Relaxed surfaces of Nb4SiC3 (P63/mmc)

Miller indices refer to the conventional cell with roughly a = 3.2 Å, c = 23.0 Å. A slab's termination, or an adsorbate's site, needn't be the most stable one. Unless it was free, the lattice is the bulk crystal's, which may come from another functional.

A (0001) slab (12 C, 16 Nb and 4 Si atoms), relaxed in r2SCAN with the first 22 atoms held:
32
Lattice="3.1911 0 0 0 5.5272 0 0 0 35.6722" pbc="T T F"
C 0 1.842 10.506
C 1.596 4.606 10.506
Nb 1.596 0.921 11.772
Nb 0 3.685 11.772
C 0 0 13.096
C 1.596 2.764 13.096
Nb 0 1.842 14.42
Nb 1.596 4.606 14.42
C 1.596 0.921 15.686
C 0 3.685 15.686
Nb 0 0 16.869
Nb 1.596 2.764 16.869
Si 0 1.842 18.803
Si 1.596 4.606 18.803
Nb 0 0 20.737
Nb 1.596 2.764 20.737
C 1.596 0.921 21.919
C 0 3.685 21.919
Nb 0 1.842 23.185
Nb 1.596 4.606 23.185
C 0 0 24.509
C 1.596 2.764 24.509
Si 1.596 0.706 7.215
Si 0 2.394 7.221
Nb 0 0.081 9.308
Nb 1.596 2.733 9.349
Nb 1.596 0.921 25.83
Nb 0 3.685 25.829
C 1.596 4.606 27.15
C 0 1.842 27.15
Nb 0 0 28.25
Nb 1.596 2.764 28.25

A (0001) slab (12 C, 16 Nb and 4 Si atoms), relaxed in r2SCAN with the first 26 atoms held:
32
Lattice="3.1911 0 0 0 5.5272 0 0 0 35.6722" pbc="T T F"
Nb 0 0 6.172
Nb 1.596 2.764 6.172
C 0 1.842 7.272
C 1.596 4.606 7.272
Nb 1.596 0.921 8.592
Nb 0 3.685 8.593
C 0 0 9.913
C 1.596 2.764 9.913
Nb 0 1.842 11.237
Nb 1.596 4.606 11.237
C 1.596 0.921 12.503
C 0 3.685 12.503
Nb 0 0 13.686
Nb 1.596 2.764 13.686
Si 0 1.842 15.619
Si 1.596 4.606 15.619
Nb 0 0 17.553
Nb 1.596 2.764 17.553
C 1.596 0.921 18.736
C 0 3.685 18.736
Nb 0 1.842 20.002
Nb 1.596 4.606 20.002
C 0 0 21.326
C 1.596 2.764 21.326
Nb 1.596 0.921 22.65
Nb 0 3.685 22.65
C 0 1.821 23.903
C 1.596 4.619 23.962
Nb 0 0.081 25.132
Nb 1.596 2.728 25.064
Si 1.596 0.752 27.23
Si 0 2.441 27.187

A (0001) slab with O added as an adsorbate (24 C, 32 Nb, 1 O and 8 Si atoms), relaxed in r2SCAN with the first 52 atoms held:
65
Lattice="3.1911 5.5272 0 -3.1911 5.5272 0 0 0 35.6722" pbc="T T F"
Si 0 2.394 5.971
Si -1.596 6.234 5.965
Si 1.596 6.234 5.965
Si 0 7.922 5.971
Nb 0 0.081 8.058
Nb 0 5.608 8.058
Nb -1.596 8.26 8.099
Nb 1.596 8.26 8.099
C 0 1.842 9.256
C -1.596 4.606 9.256
C 1.596 4.606 9.256
C 0 7.37 9.256
Nb 0 3.685 10.522
Nb -1.596 6.448 10.522
Nb 1.596 6.448 10.522
Nb 0 9.212 10.522
C 0 0 11.846
C -1.596 2.764 11.846
C 1.596 2.764 11.846
C 0 5.527 11.846
Nb 0 1.842 13.17
Nb -1.596 4.606 13.17
Nb 1.596 4.606 13.17
Nb 0 7.37 13.17
C 0 3.685 14.436
C -1.596 6.448 14.436
C 1.596 6.448 14.436
C 0 9.212 14.436
Nb 0 0 15.619
Nb -1.596 2.764 15.619
Nb 1.596 2.764 15.619
Nb 0 5.527 15.619
Si 0 1.842 17.553
Si -1.596 4.606 17.553
Si 1.596 4.606 17.553
Si 0 7.37 17.553
Nb 0 0 19.487
Nb -1.596 2.764 19.487
Nb 1.596 2.764 19.487
Nb 0 5.527 19.487
C 0 3.685 20.669
C -1.596 6.448 20.669
C 1.596 6.448 20.669
C 0 9.212 20.669
Nb 0 1.842 21.935
Nb -1.596 4.606 21.935
Nb 1.596 4.606 21.935
Nb 0 7.37 21.935
C 0 0 23.259
C -1.596 2.764 23.259
C 1.596 2.764 23.259
C 0 5.527 23.259
Nb 0 3.713 24.583
Nb -1.57 6.433 24.584
Nb 1.57 6.433 24.584
Nb 0 9.211 24.595
C 0 1.842 25.733
C -1.594 4.606 25.931
C 1.594 4.606 25.931
C 0 7.368 25.932
Nb 0 0.082 27.041
Nb -1.524 2.722 27.041
Nb 1.524 2.722 27.041
Nb 0 5.526 27.003
O 0 1.839 28.213

A (0001) slab with O added as an adsorbate (24 C, 32 Nb, 1 O and 8 Si atoms), relaxed in r2SCAN with the first 52 atoms held:
65
Lattice="3.1911 5.5272 0 -3.1911 5.5272 0 0 0 35.6722" pbc="T T F"
Si 0 2.394 5.971
Si -1.596 6.234 5.965
Si 1.596 6.234 5.965
Si 0 7.922 5.971
Nb 0 0.081 8.058
Nb 0 5.608 8.058
Nb -1.596 8.26 8.099
Nb 1.596 8.26 8.099
C 0 1.842 9.256
C -1.596 4.606 9.256
C 1.596 4.606 9.256
C 0 7.37 9.256
Nb 0 3.685 10.522
Nb -1.596 6.448 10.522
Nb 1.596 6.448 10.522
Nb 0 9.212 10.522
C 0 0 11.846
C -1.596 2.764 11.846
C 1.596 2.764 11.846
C 0 5.527 11.846
Nb 0 1.842 13.17
Nb -1.596 4.606 13.17
Nb 1.596 4.606 13.17
Nb 0 7.37 13.17
C 0 3.685 14.436
C -1.596 6.448 14.436
C 1.596 6.448 14.436
C 0 9.212 14.436
Nb 0 0 15.619
Nb -1.596 2.764 15.619
Nb 1.596 2.764 15.619
Nb 0 5.527 15.619
Si 0 1.842 17.553
Si -1.596 4.606 17.553
Si 1.596 4.606 17.553
Si 0 7.37 17.553
Nb 0 0 19.487
Nb -1.596 2.764 19.487
Nb 1.596 2.764 19.487
Nb 0 5.527 19.487
C 0 3.685 20.669
C -1.596 6.448 20.669
C 1.596 6.448 20.669
C 0 9.212 20.669
Nb 0 1.842 21.935
Nb -1.596 4.606 21.935
Nb 1.596 4.606 21.935
Nb 0 7.37 21.935
C 0 0 23.259
C -1.596 2.764 23.259
C 1.596 2.764 23.259
C 0 5.527 23.259
Nb 0 3.659 24.593
Nb -1.618 6.461 24.594
Nb 1.618 6.461 24.594
Nb 0 9.212 24.576
C 0 1.842 25.857
C -1.595 4.606 25.881
C 1.595 4.606 25.881
C 0 7.368 25.882
Nb 0 5.526 26.956
Nb -1.551 8.317 27.046
Nb 1.55 8.318 27.047
Nb 0 11.002 27.046
O 0.001 9.207 28.15

A (0001) slab (24 C, 32 Nb and 8 Si atoms), relaxed in HSE06+D4 with the first 52 atoms held:
64
Lattice="3.1911 5.5272 0 -3.1911 5.5272 0 0 0 35.6722" pbc="T T F"
Si 0 2.394 5.971
Si -1.596 6.234 5.965
Si 1.596 6.234 5.965
Si 0 7.922 5.971
Nb 0 0.081 8.058
Nb 0 5.608 8.058
Nb -1.596 8.26 8.099
Nb 1.596 8.26 8.099
C 0 1.842 9.256
C -1.596 4.606 9.256
C 1.596 4.606 9.256
C 0 7.37 9.256
Nb 0 3.685 10.522
Nb -1.596 6.448 10.522
Nb 1.596 6.448 10.522
Nb 0 9.212 10.522
C 0 0 11.846
C -1.596 2.764 11.846
C 1.596 2.764 11.846
C 0 5.527 11.846
Nb 0 1.842 13.17
Nb -1.596 4.606 13.17
Nb 1.596 4.606 13.17
Nb 0 7.37 13.17
C 0 3.685 14.436
C -1.596 6.448 14.436
C 1.596 6.448 14.436
C 0 9.212 14.436
Nb 0 0 15.619
Nb -1.596 2.764 15.619
Nb 1.596 2.764 15.619
Nb 0 5.527 15.619
Si 0 1.842 17.553
Si -1.596 4.606 17.553
Si 1.596 4.606 17.553
Si 0 7.37 17.553
Nb 0 0 19.487
Nb -1.596 2.764 19.487
Nb 1.596 2.764 19.487
Nb 0 5.527 19.487
C 0 3.685 20.669
C -1.596 6.448 20.669
C 1.596 6.448 20.669
C 0 9.212 20.669
Nb 0 1.842 21.935
Nb -1.596 4.606 21.935
Nb 1.596 4.606 21.935
Nb 0 7.37 21.935
C 0 0 23.259
C -1.596 2.764 23.259
C 1.596 2.764 23.259
C 0 5.527 23.259
Nb 0 3.683 24.549
Nb 0 9.21 24.549
Nb -1.596 6.447 24.55
Nb 1.596 6.447 24.55
C 0 1.842 25.848
C -1.596 4.605 25.847
C 1.596 4.605 25.847
C 0 7.369 25.848
Nb -1.596 2.763 26.936
Nb 1.596 2.763 26.936
Nb 0 5.526 26.935
Nb 0 11.053 26.935

A (0001) slab with O added as an adsorbate (24 C, 32 Nb, 1 O and 8 Si atoms), relaxed in HSE06+D4 with the first 52 atoms held:
65
Lattice="3.1911 5.5272 0 -3.1911 5.5272 0 0 0 35.6722" pbc="T T F"
Si 0 2.394 5.971
Si -1.596 6.234 5.965
Si 1.596 6.234 5.965
Si 0 7.922 5.971
Nb 0 0.081 8.058
Nb 0 5.608 8.058
Nb -1.596 8.26 8.099
Nb 1.596 8.26 8.099
C 0 1.842 9.256
C -1.596 4.606 9.256
C 1.596 4.606 9.256
C 0 7.37 9.256
Nb 0 3.685 10.522
Nb -1.596 6.448 10.522
Nb 1.596 6.448 10.522
Nb 0 9.212 10.522
C 0 0 11.846
C -1.596 2.764 11.846
C 1.596 2.764 11.846
C 0 5.527 11.846
Nb 0 1.842 13.17
Nb -1.596 4.606 13.17
Nb 1.596 4.606 13.17
Nb 0 7.37 13.17
C 0 3.685 14.436
C -1.596 6.448 14.436
C 1.596 6.448 14.436
C 0 9.212 14.436
Nb 0 0 15.619
Nb -1.596 2.764 15.619
Nb 1.596 2.764 15.619
Nb 0 5.527 15.619
Si 0 1.842 17.553
Si -1.596 4.606 17.553
Si 1.596 4.606 17.553
Si 0 7.37 17.553
Nb 0 0 19.487
Nb -1.596 2.764 19.487
Nb 1.596 2.764 19.487
Nb 0 5.527 19.487
C 0 3.685 20.669
C -1.596 6.448 20.669
C 1.596 6.448 20.669
C 0 9.212 20.669
Nb 0 1.842 21.935
Nb -1.596 4.606 21.935
Nb 1.596 4.606 21.935
Nb 0 7.37 21.935
C 0 0 23.259
C -1.596 2.764 23.259
C 1.596 2.764 23.259
C 0 5.527 23.259
Nb 0 3.713 24.547
Nb -1.569 6.432 24.55
Nb 1.569 6.432 24.55
Nb 0 9.21 24.559
C 0 1.842 25.669
C -1.592 4.607 25.872
C 1.592 4.607 25.872
C 0 7.366 25.873
Nb 0 5.526 26.938
Nb 0 0.08 26.964
Nb -1.526 2.723 26.965
Nb 1.526 2.723 26.965
O 0 1.84 28.114

A (0001) slab with O added as an adsorbate (24 C, 32 Nb, 1 O and 8 Si atoms), relaxed in HSE06+D4 with the first 52 atoms held:
65
Lattice="3.1911 5.5272 0 -3.1911 5.5272 0 0 0 35.6722" pbc="T T F"
Si 0 2.394 5.971
Si -1.596 6.234 5.965
Si 1.596 6.234 5.965
Si 0 7.922 5.971
Nb 0 0.081 8.058
Nb 0 5.608 8.058
Nb -1.596 8.26 8.099
Nb 1.596 8.26 8.099
C 0 1.842 9.256
C -1.596 4.606 9.256
C 1.596 4.606 9.256
C 0 7.37 9.256
Nb 0 3.685 10.522
Nb -1.596 6.448 10.522
Nb 1.596 6.448 10.522
Nb 0 9.212 10.522
C 0 0 11.846
C -1.596 2.764 11.846
C 1.596 2.764 11.846
C 0 5.527 11.846
Nb 0 1.842 13.17
Nb -1.596 4.606 13.17
Nb 1.596 4.606 13.17
Nb 0 7.37 13.17
C 0 3.685 14.436
C -1.596 6.448 14.436
C 1.596 6.448 14.436
C 0 9.212 14.436
Nb 0 0 15.619
Nb -1.596 2.764 15.619
Nb 1.596 2.764 15.619
Nb 0 5.527 15.619
Si 0 1.842 17.553
Si -1.596 4.606 17.553
Si 1.596 4.606 17.553
Si 0 7.37 17.553
Nb 0 0 19.487
Nb -1.596 2.764 19.487
Nb 1.596 2.764 19.487
Nb 0 5.527 19.487
C 0 3.685 20.669
C -1.596 6.448 20.669
C 1.596 6.448 20.669
C 0 9.212 20.669
Nb 0 1.842 21.935
Nb -1.596 4.606 21.935
Nb 1.596 4.606 21.935
Nb 0 7.37 21.935
C 0 0 23.259
C -1.596 2.764 23.259
C 1.596 2.764 23.259
C 0 5.527 23.259
Nb 0 9.211 24.549
Nb 0 3.658 24.553
Nb -1.618 6.461 24.554
Nb 1.618 6.461 24.554
C 0 1.841 25.803
C -1.596 4.606 25.823
C 1.596 4.606 25.823
C 0 7.369 25.824
Nb 0 5.527 26.876
Nb -1.546 8.32 26.977
Nb 1.546 8.32 26.977
Nb 0 10.997 26.975
O 0.001 9.209 28.062
